Relaxed structures from a DFT study of the reaction SnH3* + H* → SnH2* + H2(g) (elimination from an adsorbed fragment; the group's H leaves with the other site's H) at the two atoms of one dimer (Ge-SnH3 and Ge-H) on otherwise H-covered Si(001)-2×1

They can include metastable forms, forms that only their symmetry keeps from distorting, and reference structures, such as a clean host or a free molecule. Many lattices were held, and may come from another functional. Learned potentials proposed many of the starting structures, and made any amorphous part.

A slab (2 Ge, 50 H, 110 Si and 1 Sn atoms), relaxed in r2SCAN+rVV10 with the first 64 atoms held:
163
Lattice="15.3748 0 0 0 15.3748 0 0 0 25" pbc="T T F"
H 1.922 0.789 6
H 5.766 0.789 6
H 9.609 0.789 6
H 13.453 0.789 6
H 1.922 3.055 6
H 5.766 3.055 6
H 9.609 3.055 6
H 13.453 3.055 6
H 1.922 4.633 6
H 5.766 4.633 6
H 9.609 4.633 6
H 13.453 4.633 6
H 1.922 6.899 6
H 5.766 6.899 6
H 9.609 6.899 6
H 13.453 6.899 6
H 1.922 8.476 6
H 5.766 8.476 6
H 9.609 8.476 6
H 13.453 8.476 6
H 1.922 10.742 6
H 5.766 10.742 6
H 9.609 10.742 6
H 13.453 10.742 6
H 1.922 12.32 6
H 5.766 12.32 6
H 9.609 12.32 6
H 13.453 12.32 6
H 1.922 14.586 6
H 5.766 14.586 6
H 9.609 14.586 6
H 13.453 14.586 6
Si 1.922 1.922 6.968
Si 5.766 1.922 6.968
Si 9.609 1.922 6.968
Si 13.453 1.922 6.968
Si 1.922 5.766 6.968
Si 5.766 5.766 6.968
Si 9.609 5.766 6.968
Si 13.453 5.766 6.968
Si 1.922 9.609 6.968
Si 5.766 9.609 6.968
Si 9.609 9.609 6.968
Si 13.453 9.609 6.968
Si 1.922 13.453 6.968
Si 5.766 13.453 6.968
Si 9.609 13.453 6.968
Si 13.453 13.453 6.968
Si 0 1.922 8.327
Si 3.844 1.922 8.327
Si 7.687 1.922 8.327
Si 11.531 1.922 8.327
Si 0 5.766 8.327
Si 3.844 5.766 8.327
Si 7.687 5.766 8.327
Si 11.531 5.766 8.327
Si 0 9.609 8.327
Si 3.844 9.609 8.327
Si 7.687 9.609 8.327
Si 11.531 9.609 8.327
Si 0 13.453 8.327
Si 3.844 13.453 8.327
Si 7.687 13.453 8.327
Si 11.531 13.453 8.327
Si 3.876 0 9.681
Si 7.654 0 9.681
Si 11.565 0 9.681
Si 15.342 0 9.682
Si 3.876 3.843 9.681
Si 7.655 3.844 9.682
Si 11.564 3.843 9.681
Si 15.343 3.843 9.681
Si 3.877 7.687 9.683
Si 7.656 7.687 9.685
Si 11.562 7.687 9.684
Si 15.341 7.687 9.683
Si 3.876 11.532 9.681
Si 7.655 11.531 9.682
Si 11.563 11.531 9.681
Si 15.343 11.532 9.681
Si 1.922 0 10.954
Si 9.609 -0.001 10.951
Si 1.922 3.843 10.954
Si 9.609 3.842 10.954
Si 1.921 7.687 10.955
Si 9.609 7.686 10.961
Si 1.922 11.531 10.954
Si 9.609 11.53 10.955
Si 5.764 -0.001 11.121
Si 13.453 -0.001 11.122
Si 5.764 3.842 11.12
Si 13.454 3.839 11.118
Si 5.766 7.687 11.125
Si 13.45 7.687 11.124
Si 5.764 11.532 11.121
Si 13.454 11.534 11.118
Si 1.921 1.922 12.268
Si 9.609 1.919 12.265
Si 1.921 5.764 12.268
Si 9.608 5.762 12.274
Si 1.921 9.61 12.268
Si 9.609 9.61 12.274
Si 1.922 13.453 12.268
Si 9.609 13.453 12.266
Si 5.763 1.92 12.522
Si 13.453 1.92 12.523
Si 5.761 5.761 12.523
Si 13.455 5.758 12.518
Si 5.762 9.612 12.523
Si 13.453 9.615 12.519
Si 5.764 13.453 12.522
Si 13.453 13.453 12.523
Si 0.11 1.921 13.761
Si 3.733 1.922 13.761
Si 7.796 1.914 13.756
Si 11.42 1.914 13.758
Si 7.791 5.74 13.757
Si 11.427 5.735 13.756
Si 0.107 5.763 13.759
Si 3.731 5.765 13.764
Si 0.107 9.612 13.758
Si 3.731 9.609 13.763
Si 7.792 9.629 13.758
Si 11.427 9.635 13.758
Si 0.109 13.453 13.761
Si 3.733 13.453 13.761
Si 7.796 13.457 13.758
Si 11.42 13.457 13.759
Si 0.718 -0.001 14.979
Si 3.126 0 14.979
Si 8.405 -0.001 14.977
Si 10.812 -0.001 14.978
Si 0.717 3.843 14.979
Si 3.124 3.843 14.98
Si 8.403 3.827 14.979
Si 10.811 3.827 14.982
Si 0.709 7.688 14.972
Si 3.115 7.688 14.977
Ge 8.354 7.682 15.041
Ge 10.852 7.683 15.014
Si 0.717 11.531 14.979
Si 3.124 11.532 14.98
Si 8.403 11.542 14.98
Si 10.811 11.544 14.983
H 0.184 -0.001 16.373
H 3.66 0 16.373
H 7.869 0 16.37
H 11.347 0 16.372
H 0.182 3.843 16.372
H 3.658 3.842 16.374
H 7.863 3.826 16.371
H 11.346 3.831 16.375
H 0.177 7.688 16.367
H 3.632 7.688 16.376
H 0.182 11.53 16.373
H 3.658 11.532 16.374
H 7.864 11.542 16.372
H 11.347 11.544 16.376
H 11.406 7.685 16.451
Sn 7.521 7.681 17.51
H 5.812 7.712 17.596
H 8.088 6.276 18.306
H 8.143 9.055 18.318

A slab (2 Ge, 50 H, 110 Si and 1 Sn atoms), relaxed in r2SCAN+rVV10 with the first 64 atoms held:
163
Lattice="15.3748 0 0 0 15.3748 0 0 0 25" pbc="T T F"
H 1.922 0.789 6
H 5.766 0.789 6
H 9.609 0.789 6
H 13.453 0.789 6
H 1.922 3.055 6
H 5.766 3.055 6
H 9.609 3.055 6
H 13.453 3.055 6
H 1.922 4.633 6
H 5.766 4.633 6
H 9.609 4.633 6
H 13.453 4.633 6
H 1.922 6.899 6
H 5.766 6.899 6
H 9.609 6.899 6
H 13.453 6.899 6
H 1.922 8.476 6
H 5.766 8.476 6
H 9.609 8.476 6
H 13.453 8.476 6
H 1.922 10.742 6
H 5.766 10.742 6
H 9.609 10.742 6
H 13.453 10.742 6
H 1.922 12.32 6
H 5.766 12.32 6
H 9.609 12.32 6
H 13.453 12.32 6
H 1.922 14.586 6
H 5.766 14.586 6
H 9.609 14.586 6
H 13.453 14.586 6
Si 1.922 1.922 6.968
Si 5.766 1.922 6.968
Si 9.609 1.922 6.968
Si 13.453 1.922 6.968
Si 1.922 5.766 6.968
Si 5.766 5.766 6.968
Si 9.609 5.766 6.968
Si 13.453 5.766 6.968
Si 1.922 9.609 6.968
Si 5.766 9.609 6.968
Si 9.609 9.609 6.968
Si 13.453 9.609 6.968
Si 1.922 13.453 6.968
Si 5.766 13.453 6.968
Si 9.609 13.453 6.968
Si 13.453 13.453 6.968
Si 0 1.922 8.327
Si 3.844 1.922 8.327
Si 7.687 1.922 8.327
Si 11.531 1.922 8.327
Si 0 5.766 8.327
Si 3.844 5.766 8.327
Si 7.687 5.766 8.327
Si 11.531 5.766 8.327
Si 0 9.609 8.327
Si 3.844 9.609 8.327
Si 7.687 9.609 8.327
Si 11.531 9.609 8.327
Si 0 13.453 8.327
Si 3.844 13.453 8.327
Si 7.687 13.453 8.327
Si 11.531 13.453 8.327
Si 3.877 0 9.682
Si 7.655 0 9.682
Si 11.565 0 9.682
Si 15.342 0 9.682
Si 3.876 3.842 9.68
Si 7.656 3.844 9.682
Si 11.565 3.844 9.683
Si 15.343 3.843 9.681
Si 3.879 7.687 9.683
Si 7.657 7.687 9.683
Si 11.566 7.687 9.682
Si 15.343 7.687 9.683
Si 3.877 11.533 9.68
Si 7.657 11.531 9.682
Si 11.569 11.532 9.68
Si 15.345 11.532 9.682
Si 9.611 0.001 10.953
Si 1.922 3.842 10.953
Si 9.611 3.844 10.957
Si 1.924 7.687 10.954
Si 9.613 7.687 10.954
Si 1.924 11.53 10.955
Si 9.615 11.537 10.951
Si 1.922 15.373 10.954
Si 5.766 -0.001 11.121
Si 13.454 0 11.121
Si 5.764 3.84 11.117
Si 13.455 3.841 11.121
Si 5.768 7.687 11.122
Si 13.453 7.688 11.124
Si 5.765 11.535 11.117
Si 13.457 11.534 11.121
Si 1.921 1.92 12.268
Si 9.612 1.921 12.269
Si 1.922 5.764 12.267
Si 9.611 5.767 12.272
Si 1.927 9.608 12.269
Si 9.621 9.614 12.261
Si 1.924 13.451 12.27
Si 9.613 13.457 12.269
Si 5.766 1.921 12.522
Si 13.454 1.92 12.522
Si 5.759 5.76 12.517
Si 13.453 5.762 12.52
Si 5.763 9.615 12.515
Si 13.457 9.614 12.52
Si 5.767 13.453 12.523
Si 13.457 13.454 12.523
Si 7.799 9.635 13.732
Si 0.109 1.919 13.76
Si 3.734 1.92 13.759
Si 7.798 1.916 13.76
Si 11.424 1.916 13.761
Si 7.788 5.742 13.75
Si 11.425 5.742 13.763
Si 0.107 5.763 13.758
Si 3.733 5.762 13.764
Si 0.112 9.611 13.758
Si 3.739 9.608 13.766
Si 11.428 9.635 13.759
Si 0.111 13.452 13.763
Si 3.737 13.451 13.763
Si 7.799 13.459 13.76
Si 11.426 13.46 13.76
Si 0.72 -0.001 14.98
Si 3.127 -0.001 14.979
Si 8.41 0.001 14.981
Si 10.817 0 14.98
Si 0.715 3.842 14.976
Si 3.122 3.839 14.978
Si 8.407 3.833 14.979
Si 10.814 3.829 14.984
Si 0.714 7.686 14.972
Si 3.12 7.685 14.978
Ge 8.331 7.694 15.028
Ge 10.83 7.69 15.023
Si 0.722 11.529 14.981
Si 3.131 11.529 14.985
Si 8.411 11.539 14.971
Si 10.817 11.546 14.981
H 0.187 0 16.374
H 3.661 0.002 16.374
H 7.876 0.001 16.374
H 11.352 0.001 16.373
H 0.181 3.843 16.371
H 3.649 3.833 16.375
H 7.875 3.84 16.373
H 11.342 3.829 16.38
H 0.186 7.686 16.369
H 3.636 7.683 16.378
H 0.185 11.526 16.374
H 3.671 11.521 16.377
H 7.877 11.52 16.366
H 11.345 11.545 16.378
H 11.379 7.694 16.46
H 5.905 8.955 17.285
Sn 7.243 7.89 17.389
H 6.691 6.383 17.984
H 8.364 8.542 18.504

A slab (2 Ge, 50 H, 110 Si and 1 Sn atoms), relaxed in r2SCAN+rVV10 with the first 64 atoms held:
163
Lattice="15.3748 0 0 0 15.3748 0 0 0 25" pbc="T T F"
H 1.922 0.789 6
H 5.766 0.789 6
H 9.609 0.789 6
H 13.453 0.789 6
H 1.922 3.055 6
H 5.766 3.055 6
H 9.609 3.055 6
H 13.453 3.055 6
H 1.922 4.633 6
H 5.766 4.633 6
H 9.609 4.633 6
H 13.453 4.633 6
H 1.922 6.899 6
H 5.766 6.899 6
H 9.609 6.899 6
H 13.453 6.899 6
H 1.922 8.476 6
H 5.766 8.476 6
H 9.609 8.476 6
H 13.453 8.476 6
H 1.922 10.742 6
H 5.766 10.742 6
H 9.609 10.742 6
H 13.453 10.742 6
H 1.922 12.32 6
H 5.766 12.32 6
H 9.609 12.32 6
H 13.453 12.32 6
H 1.922 14.586 6
H 5.766 14.586 6
H 9.609 14.586 6
H 13.453 14.586 6
Si 1.922 1.922 6.968
Si 5.766 1.922 6.968
Si 9.609 1.922 6.968
Si 13.453 1.922 6.968
Si 1.922 5.766 6.968
Si 5.766 5.766 6.968
Si 9.609 5.766 6.968
Si 13.453 5.766 6.968
Si 1.922 9.609 6.968
Si 5.766 9.609 6.968
Si 9.609 9.609 6.968
Si 13.453 9.609 6.968
Si 1.922 13.453 6.968
Si 5.766 13.453 6.968
Si 9.609 13.453 6.968
Si 13.453 13.453 6.968
Si 0 1.922 8.327
Si 3.844 1.922 8.327
Si 7.687 1.922 8.327
Si 11.531 1.922 8.327
Si 0 5.766 8.327
Si 3.844 5.766 8.327
Si 7.687 5.766 8.327
Si 11.531 5.766 8.327
Si 0 9.609 8.327
Si 3.844 9.609 8.327
Si 7.687 9.609 8.327
Si 11.531 9.609 8.327
Si 0 13.453 8.327
Si 3.844 13.453 8.327
Si 7.687 13.453 8.327
Si 11.531 13.453 8.327
Si 3.876 0 9.682
Si 7.654 0 9.682
Si 11.564 0 9.682
Si 15.342 0 9.682
Si 3.875 3.843 9.68
Si 7.655 3.843 9.682
Si 11.565 3.843 9.681
Si 15.342 3.843 9.682
Si 3.876 7.687 9.682
Si 7.656 7.688 9.684
Si 11.563 7.687 9.684
Si 15.34 7.688 9.684
Si 3.875 11.532 9.68
Si 7.655 11.531 9.682
Si 11.564 11.532 9.682
Si 15.342 11.531 9.682
Si 1.922 0 10.955
Si 9.609 0 10.952
Si 1.921 3.843 10.954
Si 9.611 3.842 10.953
Si 1.921 7.687 10.954
Si 9.609 7.687 10.959
Si 1.921 11.531 10.954
Si 9.61 11.531 10.954
Si 5.764 0 11.121
Si 13.453 0 11.122
Si 5.763 3.84 11.118
Si 13.454 3.842 11.121
Si 5.766 7.687 11.122
Si 13.45 7.687 11.126
Si 5.763 11.535 11.118
Si 13.453 11.532 11.121
Si 1.923 1.922 12.269
Si 9.609 1.92 12.266
Si 1.921 5.765 12.267
Si 9.611 5.762 12.27
Si 1.922 9.609 12.268
Si 9.609 9.611 12.272
Si 1.922 13.453 12.268
Si 9.608 13.454 12.267
Si 5.764 1.921 12.522
Si 13.454 1.921 12.523
Si 5.76 5.76 12.516
Si 13.453 5.762 12.524
Si 5.758 9.614 12.517
Si 13.452 9.612 12.525
Si 5.764 13.454 12.522
Si 13.453 13.453 12.523
Si 7.79 5.742 13.745
Si 7.788 9.632 13.747
Si 0.111 1.922 13.762
Si 3.734 1.923 13.763
Si 7.796 1.917 13.758
Si 11.421 1.916 13.759
Si 11.422 5.742 13.762
Si 0.11 5.764 13.761
Si 3.733 5.764 13.759
Si 0.11 9.61 13.761
Si 3.733 9.611 13.762
Si 11.421 9.632 13.763
Si 0.11 13.453 13.761
Si 3.733 13.453 13.762
Si 7.795 13.458 13.758
Si 11.42 13.459 13.759
Si 0.718 0 14.979
Si 3.126 0 14.979
Si 8.404 0 14.978
Si 10.811 0 14.978
Si 0.721 3.844 14.981
Si 3.129 3.846 14.982
Si 8.402 3.834 14.977
Si 10.81 3.829 14.981
Si 0.717 7.687 14.977
Si 3.126 7.687 14.976
Ge 8.33 7.686 15.032
Ge 10.83 7.687 15.027
Si 0.718 11.532 14.979
Si 3.126 11.532 14.981
Si 8.4 11.541 14.977
Si 10.808 11.545 14.981
H 0.184 -0.001 16.373
H 3.659 -0.001 16.373
H 7.869 0 16.371
H 11.347 0.001 16.372
H 0.184 3.844 16.374
H 7.867 3.84 16.371
H 11.344 3.831 16.375
H 3.672 3.858 16.373
H 0.185 7.687 16.372
H 3.657 7.685 16.371
H 0.183 11.532 16.373
H 3.661 11.53 16.375
H 7.865 11.533 16.371
H 11.338 11.543 16.376
H 11.379 7.686 16.465
Sn 7.24 7.656 17.402
H 6.243 6.272 17.55
H 6.273 9.053 17.618
H 8.434 7.608 18.627

A slab (2 Ge, 50 H, 110 Si and 1 Sn atoms), relaxed in r2SCAN+rVV10 with the first 64 atoms held:
163
Lattice="15.3748 0 0 0 15.3748 0 0 0 25" pbc="T T F"
H 1.922 0.789 6
H 5.766 0.789 6
H 9.609 0.789 6
H 13.453 0.789 6
H 1.922 3.055 6
H 5.766 3.055 6
H 9.609 3.055 6
H 13.453 3.055 6
H 1.922 4.633 6
H 5.766 4.633 6
H 9.609 4.633 6
H 13.453 4.633 6
H 1.922 6.899 6
H 5.766 6.899 6
H 9.609 6.899 6
H 13.453 6.899 6
H 1.922 8.476 6
H 5.766 8.476 6
H 9.609 8.476 6
H 13.453 8.476 6
H 1.922 10.742 6
H 5.766 10.742 6
H 9.609 10.742 6
H 13.453 10.742 6
H 1.922 12.32 6
H 5.766 12.32 6
H 9.609 12.32 6
H 13.453 12.32 6
H 1.922 14.586 6
H 5.766 14.586 6
H 9.609 14.586 6
H 13.453 14.586 6
Si 1.922 1.922 6.968
Si 5.766 1.922 6.968
Si 9.609 1.922 6.968
Si 13.453 1.922 6.968
Si 1.922 5.766 6.968
Si 5.766 5.766 6.968
Si 9.609 5.766 6.968
Si 13.453 5.766 6.968
Si 1.922 9.609 6.968
Si 5.766 9.609 6.968
Si 9.609 9.609 6.968
Si 13.453 9.609 6.968
Si 1.922 13.453 6.968
Si 5.766 13.453 6.968
Si 9.609 13.453 6.968
Si 13.453 13.453 6.968
Si 0 1.922 8.327
Si 3.844 1.922 8.327
Si 7.687 1.922 8.327
Si 11.531 1.922 8.327
Si 0 5.766 8.327
Si 3.844 5.766 8.327
Si 7.687 5.766 8.327
Si 11.531 5.766 8.327
Si 0 9.609 8.327
Si 3.844 9.609 8.327
Si 7.687 9.609 8.327
Si 11.531 9.609 8.327
Si 0 13.453 8.327
Si 3.844 13.453 8.327
Si 7.687 13.453 8.327
Si 11.531 13.453 8.327
Si 3.876 0 9.682
Si 7.657 0 9.682
Si 11.565 0 9.681
Si 15.341 0 9.682
Si 3.871 3.841 9.677
Si 7.662 3.844 9.682
Si 11.568 3.843 9.683
Si 15.335 3.845 9.686
Si 3.873 7.687 9.68
Si 7.66 7.687 9.68
Si 11.567 7.687 9.684
Si 15.334 7.687 9.685
Si 3.871 11.533 9.677
Si 7.662 11.531 9.682
Si 11.568 11.531 9.683
Si 15.335 11.529 9.686
Si 1.921 0 10.954
Si 9.611 0 10.953
Si 1.918 3.842 10.953
Si 9.618 3.847 10.959
Si 1.918 7.687 10.952
Si 9.611 7.687 10.956
Si 1.918 11.532 10.953
Si 9.617 11.527 10.959
Si 5.766 0 11.12
Si 13.454 0 11.123
Si 5.763 3.831 11.105
Si 13.45 3.853 11.136
Si 5.766 7.687 11.11
Si 13.45 7.687 11.136
Si 5.763 11.543 11.105
Si 13.45 11.521 11.136
Si 1.92 1.921 12.268
Si 9.615 1.921 12.267
Si 1.914 5.766 12.266
Si 9.644 5.772 12.275
Si 1.915 9.608 12.267
Si 9.645 9.603 12.275
Si 1.92 13.453 12.268
Si 9.615 13.453 12.267
Si 5.768 1.92 12.52
Si 13.449 1.922 12.524
Si 5.759 5.753 12.491
Si 13.422 5.774 12.549
Si 5.759 9.621 12.491
Si 13.422 9.601 12.549
Si 5.768 13.454 12.52
Si 13.449 13.452 12.524
Si 7.79 5.711 13.703
Si 3.742 5.752 13.744
Si 3.742 9.622 13.744
Si 7.79 9.664 13.703
Si 0.108 1.922 13.761
Si 3.736 1.92 13.757
Si 7.8 1.916 13.757
Si 11.421 1.926 13.765
Si 0.104 5.767 13.765
Si 11.403 5.85 13.831
Si 11.403 9.524 13.831
Si 0.105 9.607 13.765
Si 11.421 13.449 13.765
Si 0.107 13.453 13.761
Si 3.736 13.455 13.757
Si 7.8 13.459 13.757
Si 3.153 7.687 14.947
Ge 8.446 7.688 14.9
Si 0.719 0 14.978
Si 3.126 0 14.977
Si 8.41 0 14.978
Si 10.817 0 14.977
Si 0.72 3.844 14.979
Si 3.127 3.841 14.975
Si 8.42 3.834 14.967
Si 10.829 3.863 14.965
Si 0.73 7.687 14.986
Si 0.719 11.53 14.979
Si 3.127 11.534 14.975
Si 8.42 11.541 14.968
Si 10.829 11.511 14.965
Ge 11.032 7.687 15.454
H 3.728 7.687 16.341
H 0.189 -0.001 16.374
H 3.662 0 16.371
H 7.87 -0.001 16.37
H 11.344 0 16.374
H 0.195 3.841 16.376
H 11.329 3.83 16.373
H 3.67 3.853 16.367
H 7.862 3.863 16.354
H 0.229 7.686 16.392
H 0.194 11.532 16.376
H 3.669 11.522 16.367
H 7.863 11.51 16.355
H 11.33 11.546 16.373
Sn 6.707 7.689 16.807
H 6.029 6.31 17.586
H 6.029 9.062 17.597
H 8.726 7.691 18.518
H 8.207 7.671 19.064

A slab (2 Ge, 50 H, 110 Si and 1 Sn atoms), relaxed in r2SCAN+rVV10 with the first 64 atoms held:
163
Lattice="15.3748 0 0 0 15.3748 0 0 0 25" pbc="T T F"
H 1.922 0.789 6
H 5.766 0.789 6
H 9.609 0.789 6
H 13.453 0.789 6
H 1.922 3.055 6
H 5.766 3.055 6
H 9.609 3.055 6
H 13.453 3.055 6
H 1.922 4.633 6
H 5.766 4.633 6
H 9.609 4.633 6
H 13.453 4.633 6
H 1.922 6.899 6
H 5.766 6.899 6
H 9.609 6.899 6
H 13.453 6.899 6
H 1.922 8.476 6
H 5.766 8.476 6
H 9.609 8.476 6
H 13.453 8.476 6
H 1.922 10.742 6
H 5.766 10.742 6
H 9.609 10.742 6
H 13.453 10.742 6
H 1.922 12.32 6
H 5.766 12.32 6
H 9.609 12.32 6
H 13.453 12.32 6
H 1.922 14.586 6
H 5.766 14.586 6
H 9.609 14.586 6
H 13.453 14.586 6
Si 1.922 1.922 6.968
Si 5.766 1.922 6.968
Si 9.609 1.922 6.968
Si 13.453 1.922 6.968
Si 1.922 5.766 6.968
Si 5.766 5.766 6.968
Si 9.609 5.766 6.968
Si 13.453 5.766 6.968
Si 1.922 9.609 6.968
Si 5.766 9.609 6.968
Si 9.609 9.609 6.968
Si 13.453 9.609 6.968
Si 1.922 13.453 6.968
Si 5.766 13.453 6.968
Si 9.609 13.453 6.968
Si 13.453 13.453 6.968
Si 0 1.922 8.327
Si 3.844 1.922 8.327
Si 7.687 1.922 8.327
Si 11.531 1.922 8.327
Si 0 5.766 8.327
Si 3.844 5.766 8.327
Si 7.687 5.766 8.327
Si 11.531 5.766 8.327
Si 0 9.609 8.327
Si 3.844 9.609 8.327
Si 7.687 9.609 8.327
Si 11.531 9.609 8.327
Si 0 13.453 8.327
Si 3.844 13.453 8.327
Si 7.687 13.453 8.327
Si 11.531 13.453 8.327
Si 3.876 0 9.682
Si 7.656 0 9.682
Si 11.565 0 9.681
Si 15.341 0 9.682
Si 3.872 3.841 9.677
Si 7.663 3.844 9.682
Si 11.568 3.843 9.684
Si 15.335 3.845 9.686
Si 3.873 7.687 9.679
Si 7.66 7.687 9.68
Si 11.566 7.687 9.684
Si 15.334 7.687 9.685
Si 3.872 11.533 9.677
Si 7.663 11.531 9.682
Si 11.568 11.531 9.684
Si 15.335 11.529 9.686
Si 1.921 0 10.953
Si 9.611 0 10.953
Si 1.919 3.842 10.953
Si 9.618 3.848 10.96
Si 1.918 7.687 10.951
Si 9.611 7.687 10.955
Si 1.919 11.532 10.953
Si 9.618 11.526 10.96
Si 5.766 0 11.12
Si 13.453 0 11.123
Si 5.763 3.831 11.104
Si 13.45 3.854 11.137
Si 5.766 7.687 11.109
Si 13.45 7.687 11.136
Si 5.763 11.544 11.104
Si 13.45 11.521 11.137
Si 1.92 1.921 12.269
Si 9.614 1.922 12.267
Si 1.915 5.766 12.267
Si 9.642 5.773 12.276
Si 1.915 9.609 12.267
Si 9.643 9.601 12.275
Si 1.92 13.453 12.269
Si 9.615 13.453 12.267
Si 5.768 1.92 12.52
Si 13.448 1.922 12.524
Si 5.76 5.752 12.489
Si 5.76 9.622 12.489
Si 13.421 9.6 12.55
Si 5.768 13.454 12.521
Si 13.448 13.452 12.524
Si 13.421 5.775 12.55
Si 3.744 5.75 13.743
Si 7.788 5.713 13.703
Si 3.744 9.625 13.743
Si 7.789 9.661 13.703
Si 0.107 1.921 13.761
Si 3.736 1.92 13.757
Si 7.8 1.916 13.757
Si 11.42 1.926 13.766
Si 0.104 5.768 13.765
Si 11.401 5.853 13.831
Si 11.402 9.522 13.831
Si 0.105 9.607 13.766
Si 11.42 13.448 13.766
Si 0.107 13.453 13.761
Si 3.736 13.455 13.757
Si 7.8 13.458 13.758
Si 3.154 7.687 14.941
Ge 8.427 7.687 14.916
Si 0.719 0 14.978
Si 3.126 0 14.978
Si 8.41 0 14.978
Si 10.817 0 14.977
Si 0.718 3.844 14.979
Si 3.126 3.84 14.976
Si 8.419 3.836 14.967
Si 10.828 3.864 14.964
Si 0.731 7.687 14.986
Si 0.719 11.53 14.979
Si 3.127 11.535 14.976
Si 8.419 11.539 14.967
Si 10.828 11.51 14.964
Ge 11.022 7.688 15.457
H 3.722 7.689 16.339
H 0.189 0 16.374
H 3.662 0 16.371
H 7.87 0 16.37
H 11.344 0.001 16.374
H 0.193 3.841 16.376
H 11.331 3.831 16.371
H 3.67 3.853 16.368
H 7.862 3.864 16.354
H 0.238 7.687 16.395
H 0.194 11.532 16.376
H 3.671 11.521 16.368
H 7.863 11.508 16.355
H 11.33 11.543 16.371
Sn 6.605 7.695 16.747
H 5.901 6.317 17.506
H 5.886 9.077 17.484
H 8.576 7.732 18.568
H 8.045 7.72 19.101

A slab (2 Ge, 48 H, 110 Si and 1 Sn atoms), relaxed in r2SCAN+rVV10 with the first 64 atoms held:
161
Lattice="15.3748 0 0 0 15.3748 0 0 0 25" pbc="T T F"
H 1.922 0.789 6
H 5.766 0.789 6
H 9.609 0.789 6
H 13.453 0.789 6
H 1.922 3.055 6
H 5.766 3.055 6
H 9.609 3.055 6
H 13.453 3.055 6
H 1.922 4.633 6
H 5.766 4.633 6
H 9.609 4.633 6
H 13.453 4.633 6
H 1.922 6.899 6
H 5.766 6.899 6
H 9.609 6.899 6
H 13.453 6.899 6
H 1.922 8.476 6
H 5.766 8.476 6
H 9.609 8.476 6
H 13.453 8.476 6
H 1.922 10.742 6
H 5.766 10.742 6
H 9.609 10.742 6
H 13.453 10.742 6
H 1.922 12.32 6
H 5.766 12.32 6
H 9.609 12.32 6
H 13.453 12.32 6
H 1.922 14.586 6
H 5.766 14.586 6
H 9.609 14.586 6
H 13.453 14.586 6
Si 1.922 1.922 6.968
Si 5.766 1.922 6.968
Si 9.609 1.922 6.968
Si 13.453 1.922 6.968
Si 1.922 5.766 6.968
Si 5.766 5.766 6.968
Si 9.609 5.766 6.968
Si 13.453 5.766 6.968
Si 1.922 9.609 6.968
Si 5.766 9.609 6.968
Si 9.609 9.609 6.968
Si 13.453 9.609 6.968
Si 1.922 13.453 6.968
Si 5.766 13.453 6.968
Si 9.609 13.453 6.968
Si 13.453 13.453 6.968
Si 0 1.922 8.327
Si 3.844 1.922 8.327
Si 7.687 1.922 8.327
Si 11.531 1.922 8.327
Si 0 5.766 8.327
Si 3.844 5.766 8.327
Si 7.687 5.766 8.327
Si 11.531 5.766 8.327
Si 0 9.609 8.327
Si 3.844 9.609 8.327
Si 7.687 9.609 8.327
Si 11.531 9.609 8.327
Si 0 13.453 8.327
Si 3.844 13.453 8.327
Si 7.687 13.453 8.327
Si 11.531 13.453 8.327
Si 3.876 0 9.682
Si 7.657 0 9.682
Si 11.565 0 9.681
Si 15.341 0 9.682
Si 3.873 3.842 9.678
Si 7.662 3.844 9.682
Si 11.568 3.844 9.683
Si 15.337 3.845 9.685
Si 3.875 7.687 9.681
Si 7.659 7.687 9.681
Si 11.567 7.687 9.683
Si 15.336 7.687 9.685
Si 3.873 11.533 9.678
Si 7.662 11.531 9.682
Si 11.568 11.531 9.683
Si 15.336 11.53 9.685
Si 1.922 0 10.954
Si 9.611 0 10.953
Si 1.92 3.842 10.952
Si 9.616 3.848 10.959
Si 1.92 7.687 10.952
Si 9.612 7.687 10.955
Si 1.92 11.532 10.953
Si 9.616 11.527 10.959
Si 5.766 0 11.12
Si 13.454 0 11.123
Si 5.764 3.833 11.108
Si 13.45 3.851 11.134
Si 5.767 7.687 11.114
Si 13.451 7.687 11.134
Si 5.764 11.542 11.108
Si 13.45 11.523 11.134
Si 1.921 1.921 12.268
Si 9.616 1.922 12.267
Si 1.916 5.765 12.266
Si 9.646 5.773 12.275
Si 1.916 9.609 12.267
Si 9.646 9.602 12.273
Si 1.92 13.452 12.269
Si 9.615 13.453 12.267
Si 5.769 1.92 12.521
Si 13.45 1.922 12.523
Si 5.762 5.754 12.498
Si 13.423 5.772 12.543
Si 5.762 9.62 12.497
Si 13.422 9.603 12.543
Si 5.768 13.454 12.521
Si 13.45 13.453 12.523
Si 7.795 5.711 13.712
Si 3.742 5.752 13.748
Si 3.742 9.622 13.749
Si 7.796 9.664 13.71
Si 0.108 1.921 13.761
Si 3.736 1.92 13.757
Si 7.801 1.916 13.757
Si 11.422 1.926 13.765
Si 0.103 5.764 13.761
Si 11.406 5.848 13.827
Si 11.406 9.527 13.827
Si 0.103 9.609 13.761
Si 11.422 13.449 13.765
Si 0.108 13.453 13.761
Si 3.736 13.454 13.758
Si 7.801 13.459 13.757
Si 3.141 7.687 14.949
Ge 8.455 7.689 14.926
Si 0.719 0 14.978
Si 3.127 -0.001 14.977
Si 8.411 0 14.978
Si 10.818 0 14.977
Si 0.719 3.844 14.978
Si 3.126 3.839 14.977
Si 8.423 3.831 14.971
Si 10.832 3.863 14.965
Si 0.72 7.687 14.978
Si 0.718 11.53 14.978
Si 3.126 11.534 14.978
Si 8.422 11.544 14.97
Si 10.831 11.512 14.965
Ge 11.055 7.688 15.448
H 0.189 0 16.373
H 3.662 0 16.371
H 7.871 -0.001 16.37
H 11.346 0.001 16.373
H 0.191 3.843 16.375
H 3.666 3.849 16.37
H 11.334 3.832 16.372
H 7.865 3.86 16.358
H 0.223 7.686 16.385
H 3.678 7.687 16.353
H 0.191 11.53 16.375
H 3.666 11.526 16.37
H 7.864 11.513 16.357
H 11.334 11.543 16.372
Sn 6.623 7.688 16.715
H 5.896 6.306 17.439
H 5.889 9.068 17.438
